Relaxed surfaces of Fe5Te4 (P4mm)

Miller indices refer to the conventional cell with roughly a = 5.7 Å, c = 6.2 Å. A slab's termination, or an adsorbate's site, needn't be the most stable one. Unless it was free, the lattice is the bulk crystal's, which may come from another functional.

A (001) slab (20 Fe and 16 Te atoms), relaxed in r2SCAN with the first 10 atoms held:
36
Lattice="8.0488 0 0 0 8.0488 0 0 0 24.2836" pbc="T T F"
Te 4.024 0 10.414
Te 0 4.024 10.414
Te 0 0 10.808
Te 4.024 4.024 10.808
Te 2.012 2.012 13.475
Te 6.037 2.012 13.475
Te 2.012 6.037 13.475
Te 6.037 6.037 13.475
Fe 0 0 13.558
Fe 4.024 4.024 13.558
Te 2.012 2.012 7.079
Te 6.037 2.012 7.079
Te 2.012 6.037 7.079
Te 6.037 6.037 7.079
Fe 0 0 7.288
Fe 4.024 4.024 7.288
Fe 1.85 0 8.874
Fe 6.199 0 8.874
Fe 0 1.85 8.874
Fe 4.024 2.174 8.874
Fe 2.174 4.024 8.874
Fe 5.875 4.024 8.874
Fe 4.024 5.875 8.874
Fe 0 6.199 8.874
Fe 1.847 0 15.221
Fe 6.202 0 15.221
Fe 0 1.847 15.221
Fe 4.024 2.178 15.221
Fe 2.178 4.024 15.221
Fe 5.871 4.024 15.221
Fe 4.024 5.871 15.221
Fe 0 6.202 15.221
Te 4.024 0 16.768
Te 0 4.024 16.768
Te 0 0 17.156
Te 4.024 4.024 17.156

A (111) slab (20 Fe and 16 Te atoms, net moment 0.8 μB), relaxed in r2SCAN with the first 15 atoms held:
36
Lattice="8.0488 0 0 -4.0244 7.514 0 0 0 27.1796" pbc="T T F"
Fe 2.176 3.194 11.415
Fe 5.873 3.194 11.415
Te 2.012 0.648 12.183
Te 6.037 0.648 12.183
Te 0 4.499 12.243
Te 4.024 4.832 12.454
Fe 4.024 2.204 12.977
Fe 0 2.029 13.253
Fe 4.024 7.155 13.927
Fe 1.849 1.039 14.814
Fe 6.2 1.039 14.814
Te 4.024 2.343 15.641
Te -2.012 6.007 15.582
Te 2.012 6.007 15.582
Te 0 2.677 15.853
Te 2.004 2.928 8.742
Te 6.045 2.928 8.742
Te 4.024 6.752 8.951
Te 0 6.926 8.956
Fe 0 4.33 9.665
Fe 4.024 4.208 9.897
Fe 0 1.775 10.42
Fe 4.024 1.835 10.375
Fe -1.981 5.822 10.385
Fe 1.981 5.822 10.385
Fe 0 0.055 16.419
Fe 0 7.439 16.617
Fe 0 4.992 17.378
Fe 4.024 5.393 17.9
Fe -1.771 6.664 18.179
Fe 1.771 6.664 18.179
Te 0 0.294 19.021
Te -2.044 4.13 19.071
Te 2.044 4.13 19.071
Te 4.024 0.703 19.327
Fe 0 5.62 19.63
